Relaxed point defects in BaB4Se7 (Pmn21)

Each is one defect in a periodic cell, named by the atoms that it adds and removes. Nearby atoms may have rearranged, and its site needn't be the most stable one. Unless it was free, the lattice is the bulk crystal's, which may come from another functional.

One interstitial Se atom (B32Ba8Se57, charge -1, atomic moments summing to 0.6 μB), loosely relaxed in r2SCAN:
97
Lattice="0 -11.8291 0 0 -5.9146 11.4102 -14.1466 0 0" pbc="T T T"
Se -6.983 -4.784 0.036
Se -8.879 -1.963 0.001
Se -3.627 -10.882 0.09
Se -10.418 -10.798 0.111
Se -1.878 -7.732 0.076
Se -12.354 -7.586 0.126
Se -3.663 -4.997 0.126
Ba -0.336 -4.939 0.114
Se -1.734 -1.694 0.131
Se -10.195 -5.118 0.276
Se -12.429 -1.271 0.305
B -1.78 -7.877 2.134
B -3.499 -10.805 2.246
B -12.372 -7.873 2.151
B -1.766 -1.95 2.175
B -12.375 -1.904 2.209
B -10.578 -10.786 2.26
B -10.579 -4.909 2.3
B -3.531 -4.901 2.299
Se -12.35 -3.927 2.625
Se -12.334 -9.854 2.71
Se -1.77 -9.844 2.689
Ba -7.052 -13.004 2.766
Se -8.758 -10.114 2.836
Ba -7.086 -7.102 2.751
Se -0.032 -6.999 2.798
Se -1.839 -3.908 2.814
Se -5.262 -10.113 2.941
Se -10.683 -6.874 2.913
Se -0.026 -12.998 2.967
Se -10.684 -12.805 2.95
Se -3.421 -12.781 2.962
Se -3.421 -6.886 2.971
Se -8.809 -4.248 3.026
Se -5.313 -4.237 2.985
B -8.753 -9.958 4.864
B -10.474 -12.89 5.039
B -5.247 -9.885 4.996
B -10.605 -6.986 5.039
B -5.298 -4.003 5.041
B -3.567 -12.879 5.133
B -3.531 -6.952 5.142
B -8.781 -4.039 5.068
Ba -0.153 -10.731 5.438
Se -8.888 -7.989 5.537
Se -12.443 -7.505 5.49
Se -8.792 -13.907 5.568
Se -5.303 -13.841 5.576
Se -5.258 -7.922 5.576
Ba -14.037 -4.693 5.586
Se -10.18 -11.043 5.747
Se -6.989 -10.724 5.662
Se -7.022 -4.913 5.73
Se -1.79 -13.578 5.821
Se -12.302 -13.459 5.828
Se -3.611 -10.895 5.81
Se -1.736 -7.599 5.843
Se -10.453 -5.02 5.829
Se -3.619 -4.971 5.816
Se -12.072 -9.483 7.255
B -1.752 -13.764 7.87
B -12.377 -13.7 7.88
B -1.762 -7.86 7.907
B -3.476 -10.787 7.982
B -10.665 -4.897 8.008
B -3.498 -4.886 7.97
Se -1.756 -15.751 8.41
Se -12.359 -15.685 8.439
Ba -7.192 -12.926 8.375
Se -1.733 -9.837 8.443
Ba -7.138 -7.121 8.449
Se -0.011 -12.855 8.539
Se -8.851 -16.073 8.645
Se -5.281 -16.033 8.641
Se -0.03 -6.948 8.572
Se -3.428 -12.78 8.651
B -11.001 -10.51 8.698
Se -5.274 -10.12 8.667
B -12.57 -8.16 8.658
Se -3.431 -6.872 8.672
Se -10.807 -12.611 8.755
Se -8.978 -10.073 8.798
Se -10.827 -6.862 8.792
Se -12.127 -9.548 10.067
B -8.747 -15.827 10.7
B -5.297 -15.814 10.689
B -5.265 -9.863 10.715
B -3.622 -12.879 10.804
B -8.73 -9.84 10.799
B -3.533 -6.946 10.828
B -10.538 -12.926 10.853
B -10.573 -6.828 10.894
Se -8.771 -13.861 11.226
Se -5.356 -13.833 11.232
Ba -0.059 -16.423 11.257
Se -5.261 -7.908 11.286
Se -7.012 -16.734 11.354

One interstitial Ba atom (B32Ba9Se56, charge +2), loosely relaxed in r2SCAN:
97
Lattice="0 -11.8291 0 0 -5.9146 11.4102 -14.1466 0 0" pbc="T T T"
Se -3.622 -10.89 0.132
Se -12.381 -7.651 0.121
Se -1.776 -7.661 0.102
Se -3.651 -4.998 0.119
Se -1.735 -1.717 0.142
Se -10.479 -10.879 0.233
Se -10.488 -4.997 0.165
Se -7.05 -4.718 0.177
Se -12.376 -1.799 0.278
B -12.43 -7.879 2.177
B -1.77 -7.885 2.154
B -1.757 -1.957 2.19
B -3.506 -10.814 2.289
B -10.662 -4.891 2.329
B -3.513 -4.9 2.283
B -12.425 -1.979 2.311
B -10.646 -10.808 2.353
Ba -6.97 -7.109 2.558
Ba -7.056 -13.079 2.721
Se -1.778 -9.852 2.734
Se -1.786 -3.936 2.74
Se -12.377 -9.842 2.792
Se -12.394 -3.96 2.817
Se -0.032 -12.915 2.921
Se -8.811 -10.219 2.949
Se -0.027 -7.007 2.85
Se -10.77 -6.884 2.942
Se -3.428 -6.885 2.943
Se -10.737 -12.801 3.011
Se -3.42 -12.796 2.968
Se -5.311 -10.164 2.962
Se -8.858 -4.258 3.019
Se -5.303 -4.246 2.99
B -8.757 -9.912 4.969
B -5.31 -9.912 5.008
B -5.305 -3.981 5.028
B -3.557 -12.871 5.111
B -10.586 -12.842 5.133
B -3.581 -6.964 5.081
B -10.568 -6.926 5.056
B -8.834 -3.97 5.062
Se -8.689 -7.836 5.216
Se -5.291 -13.832 5.542
Se -5.308 -7.925 5.532
Se -8.865 -13.826 5.602
Ba -0.08 -10.658 5.615
Ba -0.062 -4.747 5.578
Se -7.053 -10.741 5.747
Se -1.783 -13.555 5.813
Se -12.404 -13.432 5.777
Se -3.667 -10.903 5.824
Se -10.453 -10.839 5.826
Se -1.821 -7.665 5.777
Se -12.353 -7.633 5.847
Se -3.647 -4.986 5.81
Se -7.066 -4.778 5.794
Se -10.503 -4.986 5.853
B -12.489 -13.58 7.814
B -1.9 -7.969 7.79
B -1.773 -13.743 7.862
B -12.601 -7.836 7.9
B -10.568 -10.876 7.983
B -3.569 -10.857 7.982
Ba -9.671 -7.909 7.951
B -3.427 -4.861 7.969
B -10.781 -4.737 8.04
Ba -6.977 -13.257 8.335
Se -1.709 -15.725 8.425
Se -12.472 -15.502 8.395
Se -1.87 -9.875 8.448
Se -0.077 -12.752 8.523
Se -0.228 -7.111 8.535
Ba -6.485 -6.979 8.499
Se -12.264 -9.788 8.551
Se -8.902 -16.272 8.722
Se -5.181 -15.963 8.679
Se -10.795 -12.793 8.658
Se -3.456 -12.823 8.669
Se -5.358 -10.193 8.699
Se -3.375 -6.829 8.697
Se -8.688 -10.539 8.808
Se -11.726 -6.287 9.169
B -8.821 -15.856 10.747
B -5.272 -15.808 10.74
B -5.297 -9.916 10.738
B -3.557 -12.886 10.827
B -8.817 -9.973 10.775
B -10.594 -12.892 10.854
B -3.515 -6.958 10.871
B -10.654 -6.94 10.982
Se -8.857 -7.899 11.056
Se -8.828 -13.853 11.192
Ba -14.122 -16.614 11.335
Se -5.295 -13.84 11.266
Se -5.226 -7.946 11.339
Se -7.034 -16.714 11.378
Ba -0.041 -10.716 11.371

One interstitial Ba atom (B32Ba9Se56, charge +1, atomic moments summing to 0.5 μB), relaxed in r2SCAN:
97
Lattice="0 -11.8291 0 0 -5.9146 11.4102 -14.1466 0 0" pbc="T T T"
Se -6.994 -10.773 0.031
Se -3.609 -10.892 0.117
Se -1.777 -7.656 0.076
Se -12.356 -7.638 0.089
Se -10.491 -4.956 0.111
Se -3.647 -4.985 0.104
Se -7.055 -4.732 0.109
Se -1.73 -1.719 0.114
Se -10.397 -10.812 0.41
Se -12.33 -1.81 0.363
B -12.401 -7.894 2.141
B -1.76 -7.879 2.127
B -1.742 -1.964 2.174
B -3.497 -10.821 2.278
B -10.631 -4.903 2.283
B -3.502 -4.896 2.267
B -12.407 -2.002 2.366
B -10.601 -10.793 2.461
Ba -6.958 -7.08 2.612
Ba -7.067 -13.09 2.717
Se -1.778 -9.841 2.733
Se -1.772 -3.941 2.734
Se -12.379 -9.855 2.788
Se -0.01 -6.988 2.782
Se -12.364 -3.993 2.841
Se -0.03 -12.936 2.948
Se -10.704 -6.917 2.86
Se -3.419 -6.879 2.924
Se -8.834 -4.24 2.938
Se -3.41 -12.807 2.954
Se -8.771 -10.211 3.034
Se -5.295 -10.171 2.961
Se -5.289 -4.232 2.968
Se -10.718 -12.809 3.066
B -10.495 -6.947 4.946
B -8.688 -9.934 5.036
B -5.275 -9.936 5.007
B -8.863 -4.045 4.986
B -5.309 -3.994 5.016
B -3.552 -12.898 5.105
B -3.577 -6.969 5.065
B -10.555 -12.875 5.162
Se -8.641 -7.885 5.286
Se -5.298 -13.845 5.536
Se -5.29 -7.947 5.523
Se -8.861 -13.903 5.613
Ba -0.103 -10.661 5.616
Se -12.378 -7.761 5.598
Ba -14.111 -4.832 5.615
Se -1.827 -7.671 5.748
Se -7.067 -4.828 5.739
Se -1.787 -13.606 5.807
Se -12.391 -13.428 5.803
Se -10.403 -10.875 5.836
Se -3.635 -10.925 5.814
Se -6.989 -10.798 5.763
Se -10.433 -5.104 5.809
Se -3.648 -4.989 5.794
B -12.922 -8.274 7.429
B -12.492 -13.511 7.837
B -1.904 -7.938 7.771
B -1.778 -13.763 7.857
Ba -10.005 -7.739 7.928
B -10.559 -10.889 7.957
B -3.559 -10.854 7.972
B -3.472 -4.868 7.952
Se -1.744 -15.751 8.427
Ba -7.002 -13.177 8.364
Se -1.883 -9.849 8.443
Se -0.139 -7.192 8.411
Ba -6.613 -7.043 8.432
Se -12.597 -15.407 8.452
Se -0.111 -12.69 8.494
Se -12.293 -9.881 8.491
Se -5.237 -15.984 8.677
Se -10.744 -12.8 8.661
Se -3.462 -12.826 8.654
Se -8.694 -10.393 8.722
Se -5.349 -10.192 8.679
Se -3.41 -6.838 8.669
B -10.929 -4.532 8.703
Se -8.975 -16.137 8.827
Se -11.764 -6.113 9.482
B -5.261 -15.8 10.739
B -8.814 -9.91 10.725
B -5.296 -9.901 10.717
B -10.563 -12.865 10.845
B -3.557 -12.877 10.808
B -3.516 -6.956 10.842
B -8.757 -15.802 10.871
Se -8.851 -7.833 11.042
B -10.653 -6.825 11.087
Se -8.786 -13.786 11.254
Se -5.286 -13.831 11.269
Se -5.238 -7.93 11.303
Ba -14.135 -16.622 11.385
Ba -0.035 -10.695 11.35

One interstitial B atom (B33Ba8Se56, charge +3), loosely relaxed in r2SCAN:
97
Lattice="0 -11.8291 0 0 -5.9146 11.4102 -14.1466 0 0" pbc="T T T"
Se -7.075 -4.911 0.021
Se -7.074 -10.757 0.057
Se -12.35 -7.607 0.133
Se -1.796 -7.608 0.134
Se -10.463 -4.958 0.127
Se -3.68 -4.963 0.128
Se -12.367 -1.726 0.143
Se -1.78 -1.73 0.141
Se -10.481 -10.896 0.183
Se -3.667 -10.901 0.182
B -12.379 -7.87 2.184
B -1.769 -7.872 2.185
B -12.397 -1.963 2.189
B -1.751 -1.963 2.188
B -10.626 -10.827 2.343
B -3.52 -10.83 2.343
B -10.636 -4.878 2.331
B -3.51 -4.881 2.331
Ba -7.069 -13.114 2.691
Se -1.771 -3.939 2.749
Se -12.35 -9.843 2.775
Se -1.796 -9.847 2.773
Ba -7.069 -7.109 2.81
Se -12.375 -3.938 2.754
Se -0.001 -12.914 2.868
Se -0.002 -7.022 2.864
Se -10.725 -12.816 2.985
Se -3.422 -12.818 2.985
Se -10.731 -6.869 3.002
Se -3.418 -6.871 3.003
Se -8.837 -4.234 3.004
Se -5.311 -4.236 3.003
Se -8.81 -10.166 3.062
Se -5.339 -10.171 3.062
B -8.825 -3.971 5.049
B -5.323 -3.974 5.049
B -10.594 -12.906 5.117
B -3.554 -12.909 5.118
B -8.955 -9.838 5.07
B -5.194 -9.843 5.071
B -10.607 -6.929 5.159
B -3.542 -6.932 5.16
Se -8.837 -13.81 5.582
Se -5.31 -13.814 5.582
Ba -0.003 -10.671 5.626
Se -8.866 -7.891 5.642
Se -5.28 -7.896 5.646
Ba -0.002 -4.761 5.618
Se -12.377 -13.553 5.824
Se -1.771 -13.556 5.826
Se -10.546 -10.908 5.81
Se -3.601 -10.913 5.81
Se -12.381 -7.627 5.847
Se -1.765 -7.627 5.845
Se -7.074 -4.813 5.77
Se -7.074 -10.686 5.875
Se -10.495 -4.952 5.856
Se -3.654 -4.956 5.857
B -7.074 -10.287 7.794
B -12.399 -13.778 7.868
B -1.748 -13.781 7.869
B -10.67 -10.879 7.894
B -3.475 -10.884 7.893
B -12.382 -7.862 7.882
B -1.765 -7.862 7.88
B -10.679 -4.87 8.015
B -3.466 -4.876 8.014
Se -12.4 -15.737 8.473
Se -1.746 -15.742 8.473
Ba -7.068 -13.393 8.498
Se -12.271 -9.837 8.51
Se -1.877 -9.837 8.505
Ba -7.07 -6.853 8.509
Se 0 -12.874 8.553
Se -0.001 -7.075 8.622
Se -8.904 -16.038 8.738
Se -5.243 -16.046 8.736
Se -10.682 -12.803 8.68
Se -3.463 -12.807 8.681
Se -8.818 -10.002 8.667
Se -5.332 -10.028 8.673
Se -10.753 -6.851 8.71
Se -3.399 -6.857 8.71
B -8.841 -15.806 10.794
B -5.306 -15.81 10.792
B -10.557 -12.861 10.869
B -3.59 -12.865 10.87
B -8.76 -9.873 10.859
B -5.386 -9.879 10.863
B -10.597 -6.955 10.872
B -3.553 -6.96 10.872
Se -8.84 -13.834 11.346
Se -5.305 -13.839 11.348
Se -8.815 -7.897 11.286
Se -5.335 -7.903 11.285
Ba -0.003 -16.584 11.368
Ba -0.003 -10.688 11.362

One interstitial B atom (B33Ba8Se56, charge +2, atomic moments summing to 0.6 μB), loosely relaxed in r2SCAN:
97
Lattice="0 -11.8291 0 0 -5.9146 11.4102 -14.1466 0 0" pbc="T T T"
Se -7.073 -10.76 0.046
Se -12.359 -7.614 0.136
Se -1.787 -7.614 0.135
Se -10.455 -4.97 0.118
Se -3.691 -4.973 0.116
Se -12.368 -1.724 0.146
Se -1.779 -1.725 0.147
Se -10.478 -10.905 0.184
Se -3.666 -10.908 0.183
B -12.385 -7.87 2.186
B -1.763 -7.871 2.185
B -12.393 -1.96 2.192
B -1.755 -1.96 2.193
B -10.623 -10.823 2.346
B -3.525 -10.824 2.346
B -10.629 -4.879 2.314
B -3.516 -4.881 2.313
Ba -7.07 -13.1 2.71
Se -12.37 -3.937 2.748
Se -1.777 -3.938 2.747
Se -12.352 -9.844 2.778
Se -1.796 -9.845 2.776
Ba -7.07 -7.103 2.79
Se -0.002 -12.918 2.876
Se -0.001 -7.015 2.873
Se -10.724 -12.81 2.996
Se -3.425 -12.81 2.998
Se -10.737 -6.866 2.998
Se -3.409 -6.867 3
Se -8.835 -4.23 2.996
Se -5.311 -4.233 2.995
Se -8.807 -10.167 3.052
Se -5.343 -10.171 3.054
B -8.828 -3.967 5.046
B -5.319 -3.97 5.045
B -10.579 -12.896 5.134
B -3.57 -12.897 5.135
B -8.902 -9.842 5.074
B -5.247 -9.843 5.075
B -10.602 -6.927 5.16
B -3.546 -6.93 5.161
Se -8.83 -13.817 5.595
Se -5.318 -13.821 5.597
Ba -0.003 -10.665 5.646
Se -8.856 -7.883 5.617
Se -5.292 -7.885 5.621
Ba -0.002 -4.755 5.615
Se -12.366 -13.543 5.837
Se -1.781 -13.543 5.837
Se -10.51 -10.902 5.828
Se -3.637 -10.904 5.827
Se -7.074 -10.722 5.834
Se -1.767 -7.622 5.85
Se -7.073 -4.809 5.765
Se -12.379 -7.622 5.85
Se -3.648 -4.952 5.852
Se -10.498 -4.95 5.852
B -7.074 -10.532 7.839
B -12.387 -13.764 7.883
B -1.759 -13.763 7.883
B -10.606 -10.86 7.932
B -3.54 -10.864 7.931
B -12.38 -7.869 7.888
B -1.769 -7.87 7.887
B -10.686 -4.87 8.021
B -3.458 -4.873 8.02
Se -12.403 -15.73 8.47
Se -1.743 -15.729 8.467
Ba -7.07 -13.385 8.54
Se -12.272 -9.845 8.495
Se -1.876 -9.846 8.493
Ba -7.067 -6.893 8.494
Se 0 -12.862 8.555
Se -8.848 -9.895 8.641
Se -5.301 -9.9 8.639
Se -0.002 -7.076 8.622
Se -5.239 -16.051 8.737
Se -8.905 -16.047 8.736
Se -10.667 -12.802 8.694
Se -3.482 -12.804 8.694
Se -10.762 -6.842 8.715
Se -3.388 -6.845 8.715
B -8.844 -15.813 10.793
B -5.302 -15.815 10.793
B -8.767 -9.886 10.786
B -5.381 -9.889 10.785
B -10.562 -12.871 10.868
B -3.586 -12.873 10.868
B -10.586 -6.964 10.876
B -3.563 -6.967 10.877
Ba -0.003 -10.677 11.342
Se -8.813 -7.911 11.302
Se -5.334 -7.915 11.303
Ba -0.003 -16.589 11.37
Se -5.296 -13.851 11.372
Se -8.851 -13.848 11.369
Se -7.074 -10.846 11.368

Se in place of one Ba atom (B32Ba7Se57, charge +2), relaxed in r2SCAN:
96
Lattice="0 -11.8291 0 0 -5.9146 11.4102 -14.1466 0 0" pbc="T T T"
Se -7.074 -10.744 0.029
Se -10.514 -10.816 0.112
Se -3.631 -10.809 0.112
Se -12.377 -7.706 0.079
Se -1.775 -7.705 0.081
Se -10.498 -4.974 0.13
Se -3.648 -4.971 0.13
Se -7.069 -4.712 0.086
Se -12.428 -1.615 0.157
Se -1.703 -1.591 0.162
Se -14.141 -11.28 1.068
B -12.428 -7.852 2.105
B -1.726 -7.847 2.108
B -10.616 -10.842 2.238
B -3.533 -10.836 2.237
B -12.292 -1.963 2.185
B -1.85 -1.955 2.187
B -10.646 -4.893 2.278
B -3.502 -4.885 2.278
Ba -7.073 -13.001 2.74
Ba -7.074 -7.066 2.744
Se -12.41 -3.922 2.703
Se -1.737 -3.916 2.7
Se -12.361 -9.87 2.773
Se -1.797 -9.859 2.779
Se -14.145 -12.862 2.897
Se -0.002 -7.021 2.858
Se -10.682 -12.797 2.983
Se -3.464 -12.79 2.984
Se -8.886 -10.097 2.979
Se -5.264 -10.092 2.979
Se -10.761 -6.89 2.972
Se -3.389 -6.882 2.972
Se -8.88 -4.225 2.989
Se -5.273 -4.226 2.99
B -8.843 -9.875 5.042
B -5.308 -9.874 5.044
B -8.84 -3.983 5.041
B -5.308 -3.981 5.042
B -10.56 -12.869 5.168
B -3.589 -12.866 5.169
B -10.592 -6.953 5.159
B -3.557 -6.949 5.159
Se -8.831 -13.834 5.591
Se -5.317 -13.832 5.592
Se -8.847 -7.902 5.586
Se -5.301 -7.9 5.587
Se -7.073 -10.752 5.695
Se -7.073 -4.85 5.714
Ba 0 -4.771 5.74
Se -12.358 -13.549 5.802
Se -1.79 -13.545 5.803
Se -10.488 -10.883 5.847
Se -3.66 -10.881 5.85
Ba -0.002 -10.668 5.829
Se -12.382 -7.632 5.846
Se -1.767 -7.63 5.844
Se -10.502 -4.967 5.838
Se -3.643 -4.965 5.838
B -12.405 -13.784 7.884
B -1.744 -13.781 7.884
B -12.405 -7.841 7.906
B -1.742 -7.839 7.905
B -10.63 -10.788 8.025
B -3.518 -10.786 8.025
B -10.666 -4.835 8.011
B -3.478 -4.833 8.009
Se -12.39 -15.728 8.502
Se -1.755 -15.725 8.5
Ba -7.071 -13.007 8.456
Se -0.001 -12.858 8.511
Se -12.343 -9.802 8.516
Se -1.803 -9.8 8.513
Ba -7.069 -7.059 8.484
Se -0.001 -6.968 8.607
Se -8.851 -16.033 8.689
Se -5.294 -16.031 8.687
Se -10.739 -12.777 8.681
Se -3.411 -12.775 8.683
Se -8.832 -10.126 8.696
Se -5.314 -10.12 8.697
Se -10.743 -6.83 8.686
Se -3.402 -6.827 8.687
B -8.813 -15.78 10.74
B -5.333 -15.78 10.737
B -8.847 -9.862 10.734
B -5.293 -9.856 10.734
B -10.62 -6.854 10.815
B -3.521 -6.846 10.815
B -10.595 -12.877 10.851
B -3.555 -12.875 10.853
Se -8.838 -13.801 11.293
Se -5.313 -13.8 11.295
Ba -0.001 -10.802 11.285
Se -8.929 -7.888 11.33
Se -5.205 -7.88 11.331

Se in place of one Ba atom (B32Ba7Se57, charge -2), loosely relaxed in r2SCAN:
96
Lattice="0 -11.8291 0 0 -5.9146 11.4102 -14.1466 0 0" pbc="T T T"
Se -7.112 -10.777 0.041
Se -0.558 -11.33 0.054
Se -10.575 -10.882 0.146
Se -3.641 -10.778 0.143
Se -12.349 -7.713 0.116
Se -1.796 -7.684 0.122
Se -3.663 -4.958 0.134
Se -7.059 -4.789 0.054
Se -10.471 -4.998 0.155
Se -12.28 -1.925 0.159
Se -1.633 -1.498 0.165
B -12.403 -7.916 2.172
B -1.764 -7.867 2.178
B -12.371 -1.997 2.194
B -1.704 -1.89 2.246
B -10.69 -10.791 2.311
B -3.496 -10.732 2.318
B -10.634 -4.922 2.312
B -3.529 -4.851 2.288
Ba -7.089 -12.995 2.74
Se -1.781 -3.895 2.696
Se -12.416 -9.862 2.776
Ba -7.071 -7.1 2.76
Se 0 -6.98 2.83
Se -12.353 -3.967 2.799
Se -1.848 -9.753 2.907
Se -14.105 -13.025 3.022
Se -10.736 -12.788 2.995
Se -3.391 -12.738 2.996
Se -8.871 -10.137 2.988
Se -5.332 -10.143 2.991
Se -10.732 -6.906 2.98
Se -3.412 -6.826 2.98
Se -8.844 -4.233 2.999
Se -5.317 -4.186 2.99
B -8.831 -9.891 5.036
B -5.333 -9.877 5.037
B -8.83 -3.984 5.049
B -5.324 -3.958 5.041
B -10.576 -12.875 5.146
B -10.579 -6.957 5.133
B -3.571 -6.924 5.137
B -3.576 -12.838 5.15
Se -8.835 -13.834 5.599
Se -5.316 -13.807 5.592
Ba -14.135 -10.66 5.617
Se -8.844 -7.917 5.603
Se -5.308 -7.896 5.589
Se -7.078 -10.743 5.746
Ba -0.01 -4.724 5.67
Se -1.798 -13.507 5.845
Se -12.371 -7.616 5.823
Se -1.778 -7.582 5.841
Se -3.669 -4.947 5.842
Se -7.07 -4.83 5.752
Se -12.353 -13.544 5.864
Se -10.472 -10.899 5.852
Se -3.684 -10.87 5.863
Se -10.481 -4.984 5.853
B -12.384 -13.811 7.915
B -1.776 -13.772 7.891
B -12.399 -7.888 7.861
B -1.729 -7.845 7.881
B -10.627 -10.825 8.019
B -3.524 -10.785 8.026
B -10.682 -4.876 8.035
B -3.484 -4.825 8.029
Se -12.36 -9.861 8.438
Se -12.409 -15.767 8.512
Se -1.769 -15.713 8.49
Ba -7.077 -13.022 8.481
Se -0.002 -12.886 8.541
Se -1.796 -9.818 8.473
Ba -7.063 -7.062 8.487
Se -14.123 -7.043 8.583
Se -8.877 -16.054 8.717
Se -5.308 -16.042 8.716
Se -10.727 -12.802 8.715
Se -3.427 -12.77 8.712
Se -8.842 -10.139 8.708
Se -5.317 -10.109 8.707
Se -10.759 -6.874 8.706
Se -3.381 -6.819 8.709
B -8.885 -15.841 10.778
B -5.359 -15.823 10.784
B -8.828 -9.874 10.76
B -5.301 -9.854 10.751
B -10.578 -12.895 10.888
B -3.566 -12.875 10.883
B -10.614 -6.956 10.881
B -3.509 -6.83 10.857
Se -8.831 -13.85 11.31
Se -5.337 -13.813 11.304
Ba -14.09 -10.774 11.342
Se -8.82 -7.891 11.271
Se -5.215 -7.868 11.33

Se in place of one Ba atom (B32Ba7Se57, charge -4), loosely relaxed in r2SCAN:
96
Lattice="0 -11.8291 0 0 -5.9146 11.4102 -14.1466 0 0" pbc="T T T"
Se -7.072 -10.764 0.036
Se -1.808 -7.869 0.049
Se -7.069 -4.739 0.046
Se -12.328 -7.843 0.054
Se -3.675 -4.954 0.144
Se -10.463 -4.949 0.147
Se -12.389 -1.766 0.142
Se -1.754 -1.75 0.141
Se -10.585 -10.824 0.159
Se -3.57 -10.83 0.16
Se -0.011 -10.177 0.162
B -12.424 -7.967 2.1
B -1.715 -7.977 2.091
B -12.413 -1.957 2.172
B -1.734 -1.949 2.171
B -10.654 -10.78 2.328
B -3.491 -10.785 2.329
B -10.635 -4.893 2.29
B -3.51 -4.897 2.284
Ba -7.07 -13.032 2.721
Ba -7.068 -7.112 2.734
Se -0.001 -7.042 2.778
Se -12.363 -3.94 2.778
Se -1.789 -3.934 2.769
Se 0.001 -12.983 2.95
Se -10.752 -6.883 2.937
Se -3.393 -6.885 2.936
Se -10.736 -12.788 2.982
Se -3.411 -12.788 2.987
Se -8.807 -10.175 2.977
Se -5.338 -10.178 2.98
Se -12.273 -9.81 2.953
Se -1.876 -9.811 2.96
Se -8.835 -4.218 2.983
Se -5.311 -4.218 2.981
B -8.821 -9.903 5.019
B -5.329 -9.906 5.02
B -8.824 -3.986 5.029
B -5.321 -3.984 5.026
B -10.57 -12.872 5.133
B -3.579 -12.872 5.137
B -10.595 -6.954 5.091
B -3.557 -6.952 5.092
Se -8.827 -13.834 5.589
Se -5.322 -13.833 5.593
Ba -0.001 -10.683 5.601
Se -8.858 -7.92 5.567
Se -5.292 -7.922 5.567
Se -7.071 -4.841 5.744
Ba -0.002 -4.737 5.672
Se -7.075 -10.743 5.763
Se -12.388 -7.59 5.831
Se -1.763 -7.584 5.834
Se -10.472 -4.979 5.827
Se -3.676 -4.98 5.826
Se -12.343 -13.537 5.858
Se -1.802 -13.532 5.86
Se -10.464 -10.899 5.852
Se -3.686 -10.9 5.855
B -12.369 -13.793 7.917
B -1.778 -13.794 7.918
B -12.418 -7.838 7.882
B -1.729 -7.834 7.885
B -10.627 -10.79 8.035
B -3.517 -10.794 8.037
B -10.676 -4.843 8.029
B -3.47 -4.845 8.029
Se -12.393 -15.747 8.499
Se -1.751 -15.749 8.496
Ba -7.065 -12.999 8.504
Se -0.001 -12.886 8.529
Se -12.369 -9.826 8.452
Se -1.781 -9.822 8.452
Ba -7.067 -7.041 8.481
Se 0.001 -6.988 8.615
Se -8.87 -16.035 8.731
Se -5.277 -16.037 8.728
Se -10.722 -12.757 8.737
Se -3.426 -12.762 8.742
Se -8.838 -10.089 8.711
Se -5.304 -10.089 8.713
Se -10.771 -6.838 8.708
Se -3.377 -6.836 8.714
B -8.868 -15.815 10.803
B -5.288 -15.819 10.802
B -8.821 -9.795 10.765
B -5.322 -9.788 10.765
B -10.57 -12.839 10.935
B -3.572 -12.848 10.941
B -10.655 -6.901 10.892
B -3.498 -6.902 10.902
Se -8.803 -13.811 11.298
Se -5.345 -13.817 11.301
Se -8.849 -7.813 11.278
Se -5.308 -7.812 11.284
Ba -0.012 -10.881 11.383

Se in place of one Ba atom (B32Ba7Se57, charge +1, atomic moments summing to 0.7 μB), loosely relaxed in r2SCAN:
96
Lattice="0 -11.8291 0 0 -5.9146 11.4102 -14.1466 0 0" pbc="T T T"
Se -7.072 -10.749 0.029
Se -10.534 -10.866 0.106
Se -3.613 -10.783 0.139
Se -12.385 -7.712 0.073
Se -1.789 -7.705 0.113
Se -10.483 -4.99 0.133
Se -3.643 -4.953 0.138
Se -7.051 -4.753 0.062
Se -12.294 -1.864 0.111
Se -1.654 -1.551 0.15
Se -14.111 -11.26 1.036
B -12.451 -7.864 2.104
B -12.257 -2.029 2.139
B -10.638 -10.857 2.227
B -1.776 -7.832 2.152
B -1.819 -1.909 2.172
B -3.549 -10.764 2.281
B -10.657 -4.923 2.282
B -3.513 -4.829 2.291
Ba -7.089 -13.002 2.742
Se -12.414 -9.9 2.716
Se -12.408 -3.961 2.746
Se -1.743 -3.872 2.713
Se -14.104 -12.833 2.803
Ba -7.059 -7.066 2.75
Se -1.902 -9.75 2.924
Se -0.018 -7.008 2.856
Se -10.675 -12.819 2.963
Se -3.437 -12.742 2.987
Se -8.906 -10.106 2.967
Se -5.339 -10.118 2.987
Se -10.77 -6.918 2.968
Se -3.402 -6.807 2.987
Se -8.885 -4.24 2.982
Se -5.294 -4.176 2.993
B -8.851 -9.884 5.03
B -5.334 -9.868 5.04
B -8.845 -3.989 5.034
B -5.322 -3.957 5.046
B -10.568 -12.882 5.145
B -10.597 -6.963 5.148
B -3.587 -12.849 5.163
B -3.567 -6.919 5.163
Se -8.839 -13.842 5.59
Se -5.32 -13.808 5.595
Se -8.855 -7.911 5.584
Se -5.306 -7.889 5.588
Se -7.09 -10.744 5.716
Se -7.077 -4.84 5.721
Ba -0.002 -4.767 5.738
Se -12.366 -13.554 5.795
Se -1.792 -13.537 5.805
Se -10.491 -10.897 5.833
Ba -0.019 -10.651 5.787
Se -12.387 -7.635 5.84
Se -10.5 -4.978 5.837
Se -3.681 -10.871 5.856
Se -1.774 -7.597 5.854
Se -3.659 -4.941 5.85
B -12.397 -13.799 7.874
B -1.748 -13.777 7.881
B -12.404 -7.856 7.898
B -1.734 -7.825 7.909
B -10.633 -10.802 8.016
B -3.519 -10.777 8.025
B -10.666 -4.853 8.011
B -3.477 -4.815 8.019
Se -12.395 -15.745 8.499
Se -1.747 -15.719 8.507
Ba -7.072 -13.004 8.466
Se -14.142 -12.871 8.508
Se -12.357 -9.828 8.481
Se -1.799 -9.794 8.5
Ba -7.042 -7.062 8.473
Se -14.134 -6.977 8.62
Se -8.854 -16.048 8.693
Se -5.292 -16.018 8.701
Se -10.737 -12.789 8.678
Se -3.406 -12.765 8.695
Se -8.84 -10.13 8.692
Se -5.31 -10.108 8.701
Se -10.737 -6.854 8.678
Se -3.388 -6.807 8.7
B -8.832 -15.809 10.747
B -8.825 -9.87 10.74
B -5.283 -9.846 10.741
B -5.32 -15.778 10.755
B -10.581 -6.925 10.82
B -3.489 -6.824 10.837
B -10.597 -12.89 10.856
B -3.554 -12.864 10.872
Se -8.846 -13.826 11.296
Se -5.315 -13.794 11.301
Ba 0.001 -10.791 11.296
Se -8.837 -7.89 11.281
Se -5.179 -7.868 11.339
